Relaxed surfaces of ZnH2 (P42/mnm)

Miller indices refer to the conventional cell with roughly a = 4.2 Å, c = 2.8 Å. A slab's termination, or an adsorbate's site, needn't be the most stable one. Unless it was free, the lattice is the bulk crystal's, which may come from another functional.

A (111) slab (24 H and 12 Zn atoms), relaxed in r2SCAN with the first 12 atoms held:
36
Lattice="5.1101 0 0 1.4405 4.9029 0 0 0 25.3028" pbc="T T F"
Zn 3.67 2.746 11.031
H 1.136 0.85 11.853
H 3.691 1.216 12.047
H 2.207 3.199 12.047
Zn 6.225 4.659 12.047
H 4.762 3.564 12.241
Zn 2.229 1.668 13.062
H 6.246 4.675 13.883
H 2.251 0.138 14.077
H 0.767 2.121 14.077
Zn 4.784 3.581 14.077
H 3.322 2.486 14.271
H 3.773 0.845 5.83
H 1.875 3.381 5.83
Zn 2.601 1.947 6.527
Zn 6.446 4.825 6.595
H 1.262 0.944 6.859
H 3.657 2.737 7.557
H 5.88 4.401 8.138
Zn 4.617 3.456 8.681
H 5.232 2.162 9.633
H 3.549 4.411 9.633
H 2.724 2.039 9.743
Zn 1.477 1.105 10.203
H 3.976 0.989 15.969
H 2.07 3.536 15.969
Zn 3.315 2.481 16.477
Zn 0.097 0.072 16.613
H 4.657 3.486 16.614
H 1.426 1.068 16.707
H 3.073 2.3 18.196
H 6.284 4.703 18.235
Zn 4.941 3.698 18.327
Zn 1.737 1.3 18.362
H 5.637 2.296 19.053
H 3.792 4.761 19.053

A (111) slab (48 H and 24 Zn atoms), relaxed in r2SCAN with the first 26 atoms held:
72
Lattice="6.124 0 0 0 8.1822 0 0 0 26.1241" pbc="T T F"
Zn 0 3.599 11.031
Zn 3.062 7.69 11.031
H 3.062 2.672 11.853
H 0 6.763 11.853
Zn 0 0.407 12.047
H 1.824 0.407 12.047
H 4.3 0.407 12.047
H 1.238 4.498 12.047
Zn 3.062 4.498 12.047
H 4.886 4.498 12.047
H 0 2.234 12.241
H 3.062 6.325 12.241
Zn 3.062 1.307 13.062
Zn 0 5.398 13.062
H 0 0.38 13.883
H 3.062 4.471 13.883
Zn 0 2.207 14.077
H 1.824 2.207 14.077
H 4.3 2.207 14.077
H 1.238 6.298 14.077
Zn 3.062 6.298 14.077
H 4.886 6.298 14.077
H 0 4.033 14.271
H 3.062 8.124 14.271
Zn 3.062 3.106 15.093
Zn 0 7.197 15.093
H 1.471 0.214 6.53
H 4.653 0.214 6.53
H 1.597 4.946 7.073
H 4.527 4.946 7.073
Zn 3.062 0.26 7.325
Zn 0 8.163 7.282
H 0 3.092 7.537
H 3.062 1.91 7.692
Zn 0 4.84 7.721
Zn 3.062 5.238 7.871
H 0 6.646 7.994
H 3.062 6.937 8.047
H 0 0.642 8.876
Zn 0 2.247 8.89
H 3.062 4.189 9.245
Zn 3.062 2.425 9.328
H 0 4.862 9.594
H 1.257 2.694 9.933
H 4.867 2.694 9.933
Zn 0 6.572 9.894
H 3.062 0.898 9.994
H 1.617 6.975 10.096
H 4.507 6.975 10.096
H 1.445 7.912 16.028
H 4.679 7.912 16.028
H 0 5.807 16.13
Zn 3.062 0.133 16.231
H 1.805 4.011 16.191
H 4.319 4.011 16.191
H 3.062 1.843 16.53
Zn 0 4.28 16.796
H 0 2.516 16.879
Zn 3.062 4.458 17.234
H 3.062 6.062 17.248
H 3.062 0.059 18.131
H 0 7.95 18.077
Zn 0 1.467 18.253
Zn 3.062 1.865 18.404
H 0 4.795 18.432
H 3.062 3.613 18.587
Zn 0 6.445 18.799
Zn 3.062 6.724 18.842
H 1.465 1.759 19.051
H 4.659 1.759 19.051
H 1.591 6.491 19.594
H 4.533 6.491 19.594
